Relaxed structures: Fd-3m Bi2Ir2O7(110) on Fm-3m Au(110)

1 cell of Bi2Ir2O7(110) on 6 of Au(110), with [1-10] along [1-1-1]; the film is strained by −2.3% and −2.3% in the plane and +2.1% along its normal. The learned potential PET-MAD placed the film on the substrate, for up to three pairs of terminations. DFT then relaxed up to 6 Å on each side of the interface, with the rest of the substrate held and the rest of the film rigid, and the same atoms of each slab alone.

The interface (48 Au, 16 Bi, 16 Ir and 56 O atoms), relaxed in r2SCAN+rVV10:
136
Lattice="5.8147 4.1116 0 -5.8147 8.2232 0 0 0 40.32" pbc="T T F"
Au -1.448 2.052 7.368
Au 1.46 2.052 7.368
Au -4.355 6.164 7.368
Au -1.448 6.164 7.368
Au 1.46 6.164 7.368
Au -1.448 10.275 7.368
Au -2.903 4.108 8.627
Au 0.005 4.108 8.627
Au 2.912 4.108 8.627
Au -5.81 8.22 8.627
Au -2.903 8.219 8.627
Au 0.005 8.22 8.627
Au -1.45 2.054 10.211
Au 1.458 2.054 10.211
Au -4.357 6.166 10.211
Au -1.45 6.166 10.211
Au 1.458 6.166 10.211
Au -1.45 10.278 10.211
Au 0.002 0.001 11.625
Au -2.906 4.112 11.625
Au 0.002 4.112 11.625
Au 2.909 4.112 11.625
Au -2.906 8.224 11.625
Au 0.001 8.224 11.625
Au 1.449 2.024 13.076
Au 4.354 6.138 13.133
Au -1.474 6.186 13.075
Au 1.48 6.197 13.097
Au -1.443 10.262 13.116
Au 1.443 10.264 13.13
Au -0.005 4.111 14.376
Au 2.898 4.059 14.521
Au -2.918 8.216 14.506
Au -2.896 4.123 14.579
Au 0.01 8.203 14.552
Au -0.017 12.256 14.583
Au 1.372 1.902 15.999
Au -1.431 6.226 16.003
Au 1.469 6.184 16.042
Au 4.353 5.975 16.127
Au -1.391 10.202 16.106
Au 1.399 10.234 16.113
Au -0.038 4.059 17.048
Au 2.87 3.934 17.279
Au -2.959 8.198 17.295
Au -2.9 4.143 17.363
Au 0.058 8.133 17.607
Au 0.011 11.923 17.918
O -2.229 3.679 19.445
O 2.318 3.397 19.468
O -0.242 1.18 19.707
Bi 0.145 3.518 19.734
Bi 2.957 5.669 19.673
O 0.706 5.95 19.749
O -3.693 6.069 19.74
Ir 0.206 9.814 19.664
Ir -2.704 7.753 19.791
O -1.711 9.442 19.824
O 0.675 8.562 21.188
O -0.258 10.994 21.238
O -1.744 6.86 21.264
O -3.667 8.597 21.261
Bi 3.142 2.607 21.358
Bi -2.766 4.643 21.352
Ir 0.199 0.541 21.513
Ir 0.199 6.667 21.507
O 0.647 2.439 21.831
O -0.265 4.781 21.838
O 4.071 4.871 21.814
O 2.142 6.48 21.82
O -3.412 5.603 23.307
O -2.047 9.837 23.299
O -1.741 3.261 23.373
Ir 0.191 3.612 23.364
O 2.126 3.965 23.385
Ir 3.106 5.668 23.365
O -0.268 7.354 23.384
Bi -2.705 7.719 23.437
O -5.161 8.104 23.392
Bi 0.187 9.779 23.387
O 0.658 2.422 24.895
O -0.267 4.799 24.892
O 4.068 4.842 24.897
O 2.136 6.505 24.891
Ir 0.194 0.529 25.224
Bi 3.097 2.593 25.215
Bi -2.707 4.632 25.215
Ir 0.196 6.695 25.221
O -1.747 6.896 25.536
O -3.679 8.562 25.544
O 0.66 8.589 25.537
O -0.268 10.968 25.542
O -0.262 1.18 27.083
Bi 0.195 3.616 27.085
O 2.407 3.567 27.082
O -2.018 3.658 27.083
Bi 3.106 5.667 27.088
O -3.675 6.005 27.078
O 0.655 6.047 27.084
Ir -2.713 7.725 27.077
O -1.744 9.44 27.078
Ir 0.197 9.777 27.077
O -1.747 6.859 28.557
O -3.679 8.592 28.555
O 0.691 8.58 28.556
O -0.298 10.981 28.552
Ir 0.204 0.518 28.904
Ir 0.189 6.707 28.905
Bi 3.166 2.495 28.954
Bi -2.775 4.728 28.957
O 0.674 2.411 29.228
O -0.281 4.814 29.229
O 4.075 4.819 29.227
O 2.129 6.518 29.229
Ir 0.195 3.611 30.729
Ir 3.102 5.666 30.731
O -0.284 7.382 30.735
O -5.135 8.073 30.736
O -1.764 3.294 30.822
O 2.152 3.925 30.823
O -3.322 5.497 31.109
O -2.105 9.943 31.101
Bi -2.713 7.722 31.179
Bi 0.195 9.779 31.182
O 0.635 2.404 32.192
O -0.265 4.825 32.179
O 4.089 4.845 32.197
O 2.109 6.499 32.185
Ir 0.182 0.542 32.448
Ir 0.202 6.684 32.45
Bi 2.929 2.816 32.727
Bi -2.543 4.39 32.726
O -1.688 6.782 32.885
O 0.74 8.501 32.886
O -3.734 8.67 32.881
O -0.36 11.058 32.879

The strained slab of Fd-3m Bi2Ir2O7(110) alone (16 Bi, 16 Ir and 56 O atoms), relaxed in r2SCAN+rVV10:
88
Lattice="5.8147 4.1116 0 -5.8147 8.2232 0 0 0 26.88" pbc="T T F"
Bi 0.147 3.318 6.887
Bi 2.822 5.698 6.9
O 2.369 3.526 7.021
O -2.05 3.615 7.024
O -0.157 1.188 7.064
O 0.709 6.121 7.064
O -3.689 6.038 7.176
O -1.713 9.411 7.178
Ir -2.715 7.731 7.271
Ir 0.206 9.761 7.272
O -1.735 6.854 8.673
O -3.67 8.617 8.688
O 0.726 8.564 8.686
O -0.291 10.977 8.677
Bi 3.083 2.678 8.811
Bi -2.617 4.578 8.81
Ir 0.2 0.539 8.889
Ir 0.217 6.68 8.89
O 0.621 2.452 9.153
O -0.239 4.773 9.164
O 4.066 4.857 9.162
O 2.164 6.441 9.152
O -1.737 3.269 10.736
Ir 0.202 3.613 10.727
O 2.148 3.943 10.739
O -3.388 5.616 10.732
Ir 3.116 5.658 10.727
O -2.006 9.83 10.733
O -0.273 7.326 10.793
O -5.171 8.084 10.794
Bi -2.696 7.722 10.871
Bi 0.209 9.781 10.869
O 0.665 2.416 12.292
O -0.26 4.792 12.288
O 4.075 4.835 12.293
O 2.143 6.498 12.287
Ir 0.201 0.523 12.62
Bi 3.104 2.586 12.612
Bi -2.7 4.625 12.611
Ir 0.203 6.688 12.617
O -1.74 6.89 12.932
O -3.672 8.556 12.94
O 0.667 8.583 12.933
O -0.261 10.962 12.939
O -0.255 1.174 14.48
Bi 0.202 3.61 14.482
O 2.414 3.56 14.478
O -2.01 3.651 14.479
Bi 3.113 5.661 14.484
O -3.668 5.998 14.475
O 0.662 6.04 14.48
Ir -2.706 7.718 14.473
O -1.737 9.433 14.475
Ir 0.204 9.771 14.474
O -0.291 10.974 15.948
O -1.739 6.852 15.953
O -3.672 8.585 15.951
O 0.698 8.573 15.953
Ir 0.212 0.512 16.3
Ir 0.196 6.701 16.301
Bi 3.173 2.488 16.351
Bi -2.768 4.722 16.353
O 0.682 2.404 16.624
O -0.274 4.807 16.625
O 4.082 4.813 16.623
O 2.136 6.511 16.625
Ir 0.202 3.605 18.126
Ir 3.109 5.66 18.128
O -0.277 7.376 18.132
O -5.128 8.066 18.133
O -1.757 3.288 18.218
O 2.159 3.918 18.22
O -3.315 5.49 18.505
O -2.098 9.936 18.497
Bi -2.706 7.715 18.576
Bi 0.202 9.773 18.578
O 0.643 2.398 19.588
O -0.258 4.818 19.575
O 4.096 4.839 19.593
O 2.116 6.493 19.581
Ir 0.189 0.536 19.844
Ir 0.209 6.678 19.846
Bi 2.936 2.81 20.123
Bi -2.536 4.384 20.122
O -1.681 6.775 20.282
O 0.747 8.495 20.282
O -3.727 8.663 20.277
O -0.353 11.052 20.275

The interface (48 Au, 16 Bi, 16 Ir and 56 O atoms), relaxed in r2SCAN+rVV10:
136
Lattice="5.8147 4.1116 0 -5.8147 8.2232 0 0 0 40.32" pbc="T T F"
Au -1.448 2.052 7.393
Au 1.46 2.052 7.393
Au -4.355 6.164 7.393
Au -1.448 6.164 7.393
Au 1.46 6.164 7.393
Au -1.448 10.275 7.393
Au -2.903 4.108 8.652
Au 0.005 4.108 8.652
Au 2.912 4.108 8.652
Au -5.81 8.22 8.652
Au -2.903 8.219 8.652
Au 0.005 8.22 8.652
Au -1.45 2.054 10.236
Au 1.458 2.054 10.236
Au -4.357 6.166 10.236
Au -1.45 6.166 10.236
Au 1.458 6.166 10.236
Au -1.45 10.278 10.236
Au 0.002 0.001 11.65
Au -2.906 4.112 11.65
Au 0.002 4.112 11.65
Au 2.909 4.112 11.65
Au -2.906 8.224 11.65
Au 0.001 8.224 11.65
Au 1.444 2.05 13.127
Au -1.48 6.177 13.095
Au 1.474 6.158 13.094
Au -1.451 10.289 13.126
Au -1.434 2.058 13.161
Au 1.429 10.28 13.16
Au 2.949 4.102 14.539
Au 0.021 4.158 14.533
Au -2.961 8.236 14.538
Au -0.035 8.18 14.527
Au 2.9 8.223 14.546
Au 5.808 4.113 14.61
Au -1.64 6.114 15.976
Au 1.615 6.221 15.974
Au 1.464 2.148 16.081
Au -1.489 10.191 16.081
Au -1.342 2.207 16.164
Au 1.318 10.134 16.157
Au 0.101 4.408 17.346
Au -0.128 7.934 17.335
Au 3.075 4.157 17.369
Au -3.105 8.18 17.368
Au 5.8 4.114 17.491
Au 2.889 8.225 17.559
O 0.997 5.336 19.389
O -3.469 5.38 19.424
O 3.418 6.946 19.425
O -1.054 7.006 19.395
Bi 0.139 2.668 19.64
Bi -0.207 9.65 19.643
Ir 2.889 5.078 19.822
Ir -2.95 7.25 19.822
O 2.344 3.25 20.239
O -2.411 9.081 20.238
O 4.791 4.917 20.255
O -4.854 7.405 20.253
Bi -0.03 6.164 21.126
O -0.634 3.935 21.245
Bi 2.879 8.22 21.214
O 0.577 8.395 21.249
O 0.933 1.703 21.641
O 2.405 5.811 21.631
O -2.467 6.515 21.631
O -0.996 10.622 21.641
Ir 2.875 2.053 21.675
Ir 5.784 4.106 21.712
O 2.369 3.258 23.159
O 4.813 4.975 23.189
O -4.875 7.349 23.19
O -2.434 9.069 23.158
Bi -0.086 3.184 23.383
Bi 0.024 9.142 23.385
Ir 2.859 5.16 23.463
Ir -2.921 7.168 23.464
O -3.404 5.289 23.778
O 0.929 5.324 23.782
O -0.991 7.002 23.779
O 3.343 7.037 23.776
O 0.662 2.097 25.286
Bi 2.875 2.056 25.289
Bi 5.785 4.107 25.292
O -0.995 4.444 25.282
O 3.335 4.487 25.287
Ir -0.033 6.164 25.281
O -3.397 7.843 25.287
O 0.935 7.88 25.282
Ir 2.877 8.217 25.281
O -0.728 10.23 25.285
O -3.402 5.294 26.816
O 0.933 5.337 26.82
O -0.999 7 26.815
O 3.338 7.03 26.819
Bi -0.037 3.088 27.139
Ir 2.874 5.137 27.147
Ir -2.939 7.19 27.144
Bi -0.027 9.239 27.139
O 2.412 3.24 27.466
O 4.815 4.946 27.467
O -4.882 7.392 27.46
O -2.475 9.085 27.46
Bi -0.032 6.16 28.931
Bi 2.874 8.218 28.93
O 0.945 1.695 29.007
Ir 2.876 2.051 28.998
Ir 5.782 4.107 28.998
O 2.415 5.78 28.992
O -2.482 6.54 28.99
O -1.008 10.626 29.011
O -0.715 4.035 29.054
O 0.642 8.283 29.053
O 2.43 3.21 30.568
O 4.834 4.907 30.569
O -4.902 7.414 30.571
O -2.499 9.114 30.569
Ir 2.892 5.11 30.891
Ir -2.956 7.214 30.891
Bi -0.007 3.046 31.033
Bi -0.054 9.276 31.035
O -3.454 5.318 31.161
O 0.937 5.273 31.161
O 3.399 7.002 31.157
O -1.004 7.056 31.158
Ir -0.04 6.16 32.584
Ir 2.875 8.209 32.581
Bi 5.74 4.1 32.669
O 3.377 4.449 32.652
O -1.03 4.485 32.701
O 0.97 7.826 32.717
O -3.414 7.888 32.654
Bi -2.956 10.232 32.671
O 0.612 2.108 32.886
O -0.73 10.172 32.889

The strained slab of Fd-3m Bi2Ir2O7(110) alone (16 Bi, 16 Ir and 56 O atoms), relaxed in r2SCAN+rVV10:
88
Lattice="5.8147 4.1116 0 -5.8147 8.2232 0 0 0 26.88" pbc="T T F"
O 0.99 5.211 6.752
O -3.495 5.39 6.751
O 3.426 6.937 6.751
O -1.058 7.11 6.75
Bi 0.134 2.848 6.891
Bi -0.198 9.481 6.891
Ir 2.904 5.093 7.226
Ir -2.97 7.233 7.225
O 2.416 3.241 7.44
O 4.813 4.937 7.441
O -4.879 7.389 7.441
O -2.48 9.085 7.441
Bi -0.034 6.163 8.389
Bi 2.874 8.219 8.388
O -0.649 3.948 8.545
O 0.581 8.377 8.544
O 0.916 1.736 8.824
O -0.983 10.59 8.824
Ir 2.874 2.051 8.905
Ir 5.781 4.107 8.905
O 2.391 5.817 8.906
O -2.458 6.508 8.907
O 2.391 3.255 10.412
O 4.808 4.964 10.411
O -4.874 7.362 10.413
O -2.457 9.072 10.412
Bi -0.093 3.163 10.65
Ir 2.861 5.154 10.728
Ir -2.927 7.173 10.729
Bi 0.028 9.163 10.652
O -3.421 5.297 11.05
O 0.928 5.312 11.05
O -0.994 7.013 11.047
O 3.357 7.029 11.048
O 0.661 2.097 12.544
Bi 2.874 2.056 12.546
Bi 5.784 4.107 12.549
O -0.997 4.444 12.539
O 3.333 4.486 12.544
Ir -0.035 6.164 12.538
O -3.398 7.843 12.544
O 0.934 7.879 12.539
Ir 2.876 8.217 12.538
O -0.729 10.229 12.543
O -3.404 5.294 14.073
O 0.932 5.337 14.078
O -1 7 14.072
O 3.336 7.029 14.076
Bi -0.039 3.088 14.396
Ir 2.872 5.136 14.404
Ir -2.94 7.19 14.401
Bi -0.029 9.239 14.396
O 2.41 3.24 14.723
O 4.813 4.946 14.725
O -4.884 7.391 14.717
O -2.476 9.084 14.718
O 2.414 5.78 16.249
Bi -0.034 6.16 16.188
O -2.484 6.539 16.247
Bi 2.872 8.218 16.188
O 0.944 1.695 16.265
Ir 2.874 2.051 16.255
O -0.716 4.035 16.311
Ir 5.781 4.106 16.256
O 0.641 8.282 16.311
O -1.01 10.625 16.268
O 2.429 3.21 17.825
O 4.833 4.906 17.826
O -4.904 7.414 17.828
O -2.501 9.114 17.826
Ir 2.891 5.11 18.148
Ir -2.957 7.214 18.148
Bi -0.009 3.046 18.29
Bi -0.055 9.275 18.292
O -3.455 5.318 18.419
O 0.936 5.273 18.418
O 3.397 7.002 18.414
O -1.006 7.055 18.415
Ir -0.042 6.16 19.841
Ir 2.874 8.209 19.838
Bi 5.739 4.099 19.926
O 3.375 4.448 19.909
O -3.416 7.888 19.911
Bi -2.958 10.232 19.928
O -1.032 4.484 19.958
O 0.968 7.825 19.974
O 0.611 2.107 20.143
O -0.732 10.171 20.146

The interface (48 Au, 16 Bi, 16 Ir and 56 O atoms), relaxed in r2SCAN+rVV10:
136
Lattice="5.8147 4.1116 0 -5.8147 8.2232 0 0 0 40.32" pbc="T T F"
Au -1.448 2.052 6.594
Au 1.46 2.052 6.594
Au -4.355 6.164 6.594
Au -1.448 6.164 6.594
Au 1.46 6.164 6.594
Au -1.448 10.275 6.594
Au -2.903 4.108 7.853
Au 0.005 4.108 7.853
Au 2.912 4.108 7.853
Au -5.81 8.22 7.853
Au -2.903 8.219 7.853
Au 0.005 8.22 7.853
Au -1.45 2.054 9.437
Au 1.458 2.054 9.437
Au -4.357 6.166 9.437
Au -1.45 6.166 9.437
Au 1.458 6.166 9.437
Au -1.45 10.278 9.437
Au 0.002 0.001 10.851
Au -2.906 4.112 10.851
Au 0.002 4.112 10.851
Au 2.909 4.112 10.851
Au -2.906 8.224 10.851
Au 0.001 8.224 10.851
Au 1.442 6.124 12.326
Au 4.37 6.121 12.341
Au -4.346 6.189 12.313
Au -1.447 6.184 12.341
Au -1.463 10.292 12.34
Au 1.456 2.037 12.362
Au -2.878 4.082 13.658
Au 0.023 8.261 13.736
Au -0.001 4.046 13.763
Au 2.879 4.088 13.777
Au -2.89 8.263 13.81
Au 0.001 12.315 13.774
Au -4.308 6.227 15.187
Au 1.501 6.177 15.245
Au -1.401 1.98 15.305
Au -1.35 6.267 15.265
Au -1.551 10.298 15.325
Au 1.447 1.979 15.44
Au -2.772 4.137 16.388
Au 0.039 8.394 16.538
Au 0.084 4.132 16.614
Au 2.889 4.139 16.705
Au -0.078 12.238 16.7
Au -3.006 8.198 16.777
O 0.682 9.492 18.392
O -2.608 6.797 18.503
Bi -0.212 6.52 18.669
Ir -3.237 4.924 18.786
O -1.315 4.588 19.188
O 2.085 7.151 19.176
O -0.791 7.841 20.283
O -5.358 8.079 20.308
Bi -0.276 10.075 20.337
Bi -3.204 8.06 20.517
O -1.324 2.148 20.615
O 0.617 5.556 20.615
Ir 2.578 5.987 20.643
O -2.768 10.334 20.608
Ir -0.388 3.829 20.698
O -3.738 5.545 20.655
O 0.662 2.941 22.142
O 3.067 4.677 22.091
Bi -0.324 0.71 22.219
O -1.25 4.675 22.196
O 2.093 7.058 22.178
Ir 2.619 2.76 22.416
Ir -3.216 4.847 22.432
Bi -0.351 7.025 22.373
O -2.762 6.751 22.726
O -3.675 9.099 22.737
O 0.65 9.178 22.718
O -1.268 10.839 22.752
O -0.974 1.685 24.21
O 0.372 5.951 24.197
O 2.167 3.429 24.274
Bi -0.281 3.792 24.301
O -2.73 4.176 24.289
Bi 2.621 5.829 24.293
O -5.147 7.589 24.278
Ir -3.216 7.925 24.264
O -1.278 8.284 24.266
Ir -0.302 9.998 24.261
O -2.738 6.729 25.796
O -3.663 9.105 25.792
O 0.672 9.148 25.797
O -1.26 10.811 25.791
Bi -0.288 0.715 26.115
Ir 2.615 2.778 26.12
Ir -3.202 4.836 26.123
Bi -0.298 6.899 26.115
O 0.672 2.979 26.436
O -1.261 4.645 26.444
O 3.079 4.672 26.437
O 2.151 7.051 26.442
O -1.272 2.107 27.989
Ir -0.293 3.825 27.973
O -3.657 5.478 27.981
O 0.675 5.52 27.95
Ir 2.599 5.866 27.972
Bi -3.184 7.88 27.959
Bi -0.268 9.941 27.961
O -2.725 10.33 27.953
O -0.961 7.823 28.079
O -5.435 7.983 28.053
O 0.663 2.983 29.503
O -1.267 4.656 29.489
O 3.074 4.683 29.501
O 2.134 7.065 29.483
Bi -0.379 0.837 29.834
Ir 2.621 2.768 29.812
Ir -3.185 4.811 29.856
Bi -0.296 6.895 30.052
O -3.698 9.098 30.098
O -1.24 10.838 30.102
O -2.721 6.723 30.176
O 0.668 9.125 30.18
O 2.116 3.483 31.59
Ir -3.222 8.031 31.634
O -1.311 8.327 31.627
Ir -0.4 10.032 31.638
O -2.717 4.148 31.66
Bi -0.349 3.878 31.79
Bi 2.55 5.92 31.805
O -5.186 7.637 31.805
O -0.939 1.61 31.93
O 0.359 5.94 32.022
O -3.651 9.157 33.16
O -1.323 10.811 33.162
Ir 2.557 2.852 33.351
Bi -0.207 0.617 33.616
O 0.625 2.961 33.683
O 3.078 4.715 33.689

The strained slab of Fd-3m Bi2Ir2O7(110) alone (16 Bi, 16 Ir and 56 O atoms), relaxed in r2SCAN+rVV10:
88
Lattice="5.8147 4.1116 0 -5.8147 8.2232 0 0 0 28.8" pbc="T T F"
O -2.679 6.813 6.87
O 0.59 9.158 6.864
Bi -0.259 6.788 6.96
Ir -3.255 4.917 7.208
O -1.309 4.655 7.411
O 2.157 7.117 7.413
O -5.437 8.028 8.561
O -0.926 7.816 8.672
Bi -3.251 8.013 8.731
Bi -0.336 10.061 8.706
O 0.609 5.618 8.809
O -1.318 2.178 8.893
Ir -0.388 3.873 8.922
Ir 2.588 5.985 8.915
O -2.722 10.325 8.872
O -3.703 5.552 8.952
O 0.677 2.971 10.382
O 3.077 4.676 10.377
Bi -0.31 0.745 10.482
O -1.227 4.681 10.457
O 2.109 7.043 10.455
Ir 2.634 2.756 10.685
Ir -3.191 4.832 10.721
Bi -0.354 6.993 10.695
O -2.745 6.744 11.012
O -3.683 9.112 11.035
O 0.671 9.161 11.013
O -1.256 10.838 11.041
O -0.956 1.669 12.485
O 2.168 3.421 12.545
O 0.393 5.927 12.504
Ir -3.209 7.925 12.544
O -1.266 8.278 12.546
Ir -0.288 9.994 12.544
Bi -0.253 3.774 12.577
O -2.721 4.168 12.567
Bi 2.64 5.817 12.574
O -5.139 7.588 12.56
O -2.727 6.723 14.077
O -3.652 9.1 14.074
O 0.684 9.143 14.078
O -1.249 10.806 14.073
Bi -0.277 0.709 14.397
Ir 2.626 2.772 14.402
Ir -3.191 4.83 14.405
Bi -0.287 6.894 14.397
O 0.683 2.974 14.718
O -1.249 4.64 14.725
O 3.09 4.667 14.718
O 2.162 7.046 14.724
O 0.686 5.515 16.232
Bi -3.173 7.874 16.241
Bi -0.257 9.936 16.243
O -2.714 10.325 16.235
O -1.261 2.102 16.271
Ir -0.281 3.819 16.254
O -3.646 5.473 16.263
Ir 2.61 5.86 16.254
O -5.424 7.977 16.335
O -0.95 7.818 16.361
O 0.675 2.978 17.785
O -1.256 4.651 17.771
O 3.085 4.678 17.783
O 2.145 7.06 17.764
Bi -0.367 0.832 18.116
Ir 2.632 2.762 18.094
Ir -3.173 4.805 18.137
Bi -0.285 6.889 18.334
O -3.687 9.092 18.379
O -1.229 10.833 18.384
O -2.71 6.718 18.458
O 0.68 9.12 18.461
O 2.127 3.478 19.871
O -2.706 4.143 19.942
Ir -3.211 8.026 19.916
O -1.3 8.321 19.908
Ir -0.389 10.027 19.92
Bi -0.338 3.873 20.072
Bi 2.562 5.915 20.087
O -5.174 7.632 20.087
O -0.927 1.605 20.211
O 0.37 5.934 20.303
O -3.639 9.152 21.442
O -1.312 10.806 21.444
Ir 2.568 2.846 21.633
Bi -0.196 0.612 21.897
O 0.637 2.955 21.965
O 3.089 4.709 21.971
